Relaxed structures: R-3m Sr3P2O8(0001) on Fm-3m Mg2Si(111)

3 cells of Sr3P2O8(0001) on 4 of Mg2Si(111), with [1-100] along [10-1]; the film is strained by −3.8% and −3.8% in the plane and +2.6% along its normal. The learned potential PET-MAD placed the film on the substrate, for up to three pairs of terminations. DFT then relaxed up to 6 Å on each side of the interface, with the rest of the substrate held and the rest of the film rigid, and the same atoms of each slab alone.

The interface (56 Mg, 72 O, 18 P, 28 Si and 27 Sr atoms), relaxed in r2SCAN+rVV10:
201
Lattice="8.9404 0 0 -4.4702 7.7426 0 0 0 57.6" pbc="T T F"
Mg 0 2.584 6.792
Mg 4.47 2.584 6.792
Mg -2.235 6.455 6.792
Mg 2.235 6.455 6.792
Si 0 0.001 7.471
Si 4.47 0.001 7.471
Si -2.235 3.872 7.471
Si 2.235 3.872 7.471
Mg 2.236 1.291 8.461
Mg 6.707 1.291 8.461
Mg 0.001 5.162 8.461
Mg 4.472 5.162 8.461
Mg 0.001 0.001 10.241
Mg 4.471 0.001 10.241
Mg -2.234 3.872 10.241
Mg 2.236 3.872 10.241
Si 2.236 1.291 11.174
Si 6.706 1.291 11.174
Si 0 5.162 11.174
Si 4.471 5.162 11.174
Mg 0 2.581 12.069
Mg 4.47 2.581 12.069
Mg -2.235 6.452 12.069
Mg 2.235 6.452 12.069
Mg 2.235 1.29 13.895
Mg 6.705 1.29 13.895
Mg 0 5.162 13.895
Mg 4.47 5.162 13.895
Si 0 2.581 14.807
Si 4.47 2.581 14.807
Si -2.235 6.452 14.807
Si 2.235 6.452 14.807
Mg 0 0 15.719
Mg 4.47 0 15.719
Mg -2.235 3.871 15.719
Mg 2.235 3.871 15.719
Mg 0 2.581 17.544
Mg 4.47 2.581 17.544
Mg -2.235 6.452 17.544
Mg 2.235 6.452 17.544
Si 0 0 18.457
Si 4.47 0 18.457
Si -2.235 3.871 18.457
Si 2.235 3.871 18.457
Mg 2.235 1.29 19.369
Mg 6.705 1.29 19.369
Mg 0 5.162 19.369
Mg 4.47 5.162 19.369
Mg 0 0 21.194
Mg 4.47 0 21.194
Mg -2.235 3.871 21.194
Mg 2.235 3.871 21.194
Si 2.235 1.29 22.107
Si 6.705 1.29 22.107
Si 0 5.162 22.107
Si 4.47 5.162 22.107
Mg 0 2.581 23.019
Mg 4.47 2.581 23.019
Mg -2.235 6.452 23.019
Mg 2.235 6.452 23.019
Mg 2.235 1.29 24.844
Mg 6.705 1.29 24.844
Mg 0 5.162 24.844
Mg 4.47 5.162 24.844
Si 0 2.581 25.722
Si 4.469 2.585 25.773
Si -2.238 6.45 25.773
Si 2.24 6.451 25.777
Mg 4.469 0.002 26.623
Mg 0.003 0.027 26.709
Mg -2.214 3.858 26.708
Mg 2.212 3.86 26.709
Mg 4.463 2.433 28.508
Mg -0.002 2.584 28.454
Mg -2.104 6.528 28.509
Mg 2.099 6.538 28.512
Mg 4.466 5.166 29.121
Si -0.008 0.035 29.457
Si 4.465 0.006 29.483
Si -2.208 3.863 29.456
Si 2.205 3.858 29.456
Mg 2.244 1.268 30.432
Mg 6.676 1.299 30.432
Mg 0.017 5.189 30.432
Sr 4.472 5.168 32.347
Sr 0.001 2.587 32.428
Sr 4.471 0.006 32.562
O 6.777 1.19 32.572
O 2.292 1.411 32.573
O -0.127 5.16 32.571
O 4.423 2.599 32.925
O -2.22 6.411 32.926
O 2.271 6.494 32.927
O 8.915 0.018 33.017
O 2.24 3.849 33.016
O -2.21 3.894 33.017
P 7.447 0.02 33.388
P 2.972 2.577 33.387
P -1.475 5.165 33.387
O 4.472 5.169 34.831
Sr 1.552 0.042 34.888
O 4.472 0.008 34.933
O 7.265 0.223 34.903
O 2.889 2.318 34.902
Sr 5.962 2.518 34.888
O 0.002 2.588 34.859
O -1.207 5.224 34.902
Sr 1.432 5.201 34.888
P 0.002 2.587 36.39
P 4.472 5.168 36.356
P 4.472 0.007 36.46
O 0.711 1.336 36.931
O -1.436 2.6 36.931
O 0.732 3.827 36.932
O 5.192 3.92 36.894
O 3.032 5.168 36.895
O 5.193 6.416 36.895
O 5.18 1.26 36.988
O 0.734 6.509 36.987
O -1.438 7.735 36.988
Sr 7.453 0.007 37.451
Sr 2.983 2.588 37.451
Sr -1.488 5.168 37.451
Sr 1.491 0.006 39.075
Sr 5.961 2.587 39.075
Sr 1.491 5.168 39.075
O 5.911 0.026 39.61
O 3.734 1.242 39.614
O -0.699 1.331 39.613
O 1.441 2.607 39.61
O -0.737 3.823 39.614
O 3.771 3.912 39.613
O 5.911 5.188 39.61
O 3.734 6.404 39.614
O -0.699 6.493 39.613
P 4.472 0.006 40.154
P 0.002 2.587 40.154
P 4.472 5.168 40.154
O 1.494 0.003 41.59
Sr 7.451 0.008 41.637
Sr 2.98 2.589 41.637
O 5.965 2.584 41.59
Sr -1.49 5.17 41.637
O 1.494 5.165 41.59
O 4.474 0.005 41.685
O 0.004 2.586 41.685
O 4.474 5.167 41.685
P 1.493 0.006 43.12
P 5.963 2.587 43.12
P 1.493 5.168 43.12
O 2.194 1.263 43.661
O 6.7 1.352 43.665
O 4.524 2.566 43.66
O 6.664 3.844 43.661
O 2.23 3.932 43.665
O 0.054 5.147 43.66
O 2.194 6.425 43.661
O -2.24 6.513 43.665
O -4.416 7.728 43.66
Sr 4.473 0.007 44.2
Sr 0.002 2.588 44.2
Sr 4.473 5.168 44.2
Sr 7.451 0.006 45.824
Sr 2.981 2.587 45.824
Sr -1.489 5.168 45.824
O 2.93 0.008 46.342
O 0.77 1.25 46.345
O 5.245 1.34 46.342
O 7.4 2.589 46.342
O 5.24 3.831 46.345
O 0.775 3.921 46.342
O 2.93 5.17 46.342
O 0.77 6.412 46.345
O -3.695 6.502 46.342
P 1.492 0.005 46.877
P 5.962 2.586 46.877
P 1.492 5.167 46.877
O 2.984 2.578 48.308
O -1.486 5.159 48.308
O 2.984 7.739 48.308
O 1.492 0.002 48.411
Sr 4.471 0.01 48.4
Sr 0.001 2.591 48.4
O 5.963 2.583 48.411
O 1.492 5.163 48.411
Sr 4.471 5.172 48.4
P 7.453 0.004 49.85
P 2.983 2.585 49.85
P -1.487 5.166 49.85
O 6.021 0.001 50.399
O 8.164 1.248 50.397
O 3.702 1.35 50.406
O 1.551 2.582 50.399
O 3.693 3.829 50.397
O -0.768 3.931 50.406
O -2.919 5.163 50.399
O -0.777 6.41 50.397
O 3.702 6.511 50.406
Sr 1.493 0.006 50.795
Sr 5.963 2.587 50.795
Sr 1.493 5.167 50.795

The strained slab of R-3m Sr3P2O8(0001) alone (72 O, 18 P and 27 Sr atoms), relaxed in r2SCAN+rVV10:
117
Lattice="8.9404 0 0 -4.4702 7.7426 0 0 0 32" pbc="T T F"
Sr 4.478 0.01 6.848
Sr 0.008 2.591 6.848
Sr 4.478 5.172 6.849
O 8.891 0.011 7.231
O 6.743 1.249 7.227
O 2.274 1.351 7.224
O 4.42 2.592 7.231
O 2.273 3.83 7.229
O -2.196 3.932 7.226
O -0.05 5.172 7.229
O -2.198 6.411 7.229
O 2.274 6.513 7.226
P 7.458 0.01 7.78
P 2.988 2.59 7.78
P -1.482 5.171 7.78
Sr 1.501 0.013 9.237
O 4.475 0.008 9.224
O 0.005 2.589 9.224
Sr 5.972 2.592 9.237
Sr 1.499 5.173 9.237
O 4.475 5.17 9.224
O 7.455 0.009 9.32
O 2.983 2.587 9.32
O -1.483 5.168 9.32
P 4.478 0.01 10.759
P 0.008 2.59 10.759
P 4.478 5.171 10.759
O 3.039 0.007 11.291
O 0.73 1.345 11.29
O 5.195 1.258 11.288
O -1.431 2.588 11.291
O 0.725 3.839 11.288
O 5.2 3.926 11.289
O 3.039 5.169 11.291
O 5.195 6.42 11.288
O 0.73 6.507 11.29
Sr 7.458 0.01 11.815
Sr 2.988 2.591 11.815
Sr -1.482 5.172 11.815
Sr 1.496 0.009 13.438
Sr 5.967 2.59 13.438
Sr 1.496 5.171 13.438
O 5.916 0.03 13.973
O 3.739 1.245 13.977
O -0.694 1.334 13.976
O 1.446 2.611 13.973
O -0.731 3.826 13.977
O 3.777 3.915 13.976
O 5.916 5.191 13.973
O 3.739 6.407 13.977
O -0.694 6.496 13.976
P 4.478 0.01 14.518
P 0.008 2.591 14.518
P 4.478 5.172 14.518
O 1.5 0.007 15.953
O 4.479 0.008 16.048
Sr 7.456 0.011 16
O 0.009 2.589 16.048
Sr 2.986 2.592 16
O 5.97 2.588 15.953
Sr -1.484 5.173 16
O 1.5 5.169 15.953
O 4.479 5.17 16.048
P 1.499 0.009 17.483
P 5.969 2.59 17.483
P 1.499 5.171 17.483
O 2.199 1.267 18.024
O 6.705 1.355 18.028
O 4.53 2.569 18.024
O 6.669 3.847 18.024
O 2.235 3.936 18.028
O 0.06 5.15 18.024
O 2.199 6.428 18.024
O -2.235 6.517 18.028
O -4.41 7.731 18.024
Sr 4.478 0.01 18.564
Sr 0.008 2.591 18.564
Sr 4.478 5.172 18.564
Sr 7.457 0.009 20.188
Sr 2.987 2.59 20.188
Sr -1.484 5.171 20.188
O 2.935 0.012 20.706
O 0.775 1.254 20.709
O 5.251 1.343 20.705
O 7.406 2.593 20.706
O 5.245 3.834 20.709
O 0.78 3.924 20.705
O 2.935 5.173 20.706
O 0.775 6.415 20.709
O -3.69 6.505 20.705
P 1.498 0.009 21.241
P 5.968 2.59 21.241
P 1.498 5.171 21.241
O 7.46 0 22.672
O 2.99 2.581 22.672
O -1.48 5.162 22.672
O 1.498 0.005 22.774
Sr 4.477 0.014 22.763
Sr 0.007 2.595 22.763
O 5.968 2.586 22.774
O 1.498 5.167 22.774
Sr 4.477 5.175 22.763
P 7.459 0.008 24.213
P 2.989 2.589 24.213
P -1.482 5.169 24.213
O 6.027 0.005 24.762
O 8.169 1.252 24.76
O 3.708 1.353 24.77
O 1.557 2.586 24.762
O 3.699 3.833 24.76
O -0.763 3.934 24.77
O -2.913 5.166 24.762
O -0.771 6.414 24.76
O 3.708 6.515 24.77
Sr 1.498 0.009 25.159
Sr 5.968 2.59 25.159
Sr 1.498 5.171 25.159
